Relaxed surfaces of Tl3VO4 (P63)

Miller indices refer to the conventional cell with roughly a = 8.6 Å, c = 5.3 Å. A slab's termination, or an adsorbate's site, needn't be the most stable one. Unless it was free, the lattice is the bulk crystal's, which may come from another functional.

A (10-10) slab (8 O, 6 Tl and 2 V atoms), relaxed in r2SCAN with the first 10 atoms held:
16
Lattice="5.2946 0 0 0 8.6655 0 0 0 20.696" pbc="T T F"
V 1.343 4.333 9.097
O 3.089 4.333 9.097
Tl 1.253 7.876 9.331
O 0.795 2.788 9.575
O 0.795 5.519 10.197
O 3.442 7.479 10.499
O 3.442 1.545 11.121
Tl 3.9 5.122 11.365
O 0.441 0 11.599
V 3.99 0 11.599
Tl 3.987 5.94 7.434
O 0.762 4.731 7.568
Tl 3.929 1.973 8.662
Tl 1.282 2.359 12.034
O 3.409 8.267 13.128
Tl 1.34 7.058 13.262

A (10-10) slab with OH added as an adsorbate (1 H, 9 O, 6 Tl and 2 V atoms, net moment 1 μB), relaxed in r2SCAN with the first 8 atoms held:
18
Lattice="5.2946 0 0 0 8.6655 0 0 0 20.696" pbc="T T F"
Tl 3.987 5.94 6.184
O 0.762 4.731 6.318
Tl 3.929 1.973 7.412
V 1.343 4.333 7.847
O 3.089 4.333 7.847
Tl 1.253 7.876 8.081
O 0.795 2.788 8.325
O 0.795 5.519 8.947
O 3.647 7.484 8.981
O 3.345 1.476 9.858
Tl 3.898 5.201 10.145
V 4.022 8.594 10.239
O 0.478 0.081 10.305
Tl 1.309 2.294 10.66
O 3.493 7.974 11.691
Tl 1.15 7.733 12.606
O 1.3 1.507 12.802
H 2.144 1.777 13.19

A (10-10) slab (8 O, 6 Tl and 2 V atoms), relaxed in r2SCAN with the first 8 atoms held:
16
Lattice="5.2946 0 0 0 8.6655 0 0 0 20.696" pbc="T T F"
Tl 3.987 5.94 6.184
O 0.762 4.731 6.318
Tl 3.929 1.973 7.412
V 1.343 4.333 7.847
O 3.089 4.333 7.847
Tl 1.253 7.876 8.081
O 0.795 2.788 8.325
O 0.795 5.519 8.947
O 3.545 7.441 9.05
O 3.426 1.456 9.847
Tl 3.898 5.11 10.077
V 3.987 8.565 10.277
O 0.45 8.579 10.374
Tl 1.274 2.293 10.767
O 3.354 8.052 11.748
Tl 1.24 6.953 12.04

A (10-10) slab (8 O, 6 Tl and 2 V atoms), relaxed in HSE06+D4 with the first 8 atoms held:
16
Lattice="5.2946 0 0 0 8.6655 0 0 0 20.696" pbc="T T F"
Tl 3.987 5.94 6.184
O 0.762 4.731 6.318
Tl 3.929 1.973 7.412
V 1.343 4.333 7.847
O 3.089 4.333 7.847
Tl 1.253 7.876 8.081
O 0.795 2.788 8.325
O 0.795 5.519 8.947
O 3.524 7.408 9.055
O 3.507 1.37 9.972
Tl 3.904 5.104 10.048
V 3.994 8.457 10.323
O 0.439 8.411 10.424
Tl 1.268 2.268 10.996
O 3.353 7.909 11.768
Tl 1.253 6.79 12.072

A (10-10) slab with OH added as an adsorbate (1 H, 9 O, 6 Tl and 2 V atoms, net moment 1 μB), relaxed in HSE06+D4 with the first 8 atoms held:
18
Lattice="5.2946 0 0 0 8.6655 0 0 0 20.696" pbc="T T F"
Tl 3.987 5.94 6.184
O 0.762 4.731 6.318
Tl 3.929 1.973 7.412
V 1.343 4.333 7.847
O 3.089 4.333 7.847
Tl 1.253 7.876 8.081
O 0.795 2.788 8.325
O 0.795 5.519 8.947
O 3.68 7.741 9.108
O 3.388 1.666 10.097
V 4.049 0.106 10.401
O 0.491 0.242 10.431
Tl 3.872 5.255 10.389
Tl 1.292 2.369 10.689
O 3.564 8.072 11.829
O 1.295 1.842 12.89
Tl 1.188 7.948 12.956
H 2.139 2.156 13.231
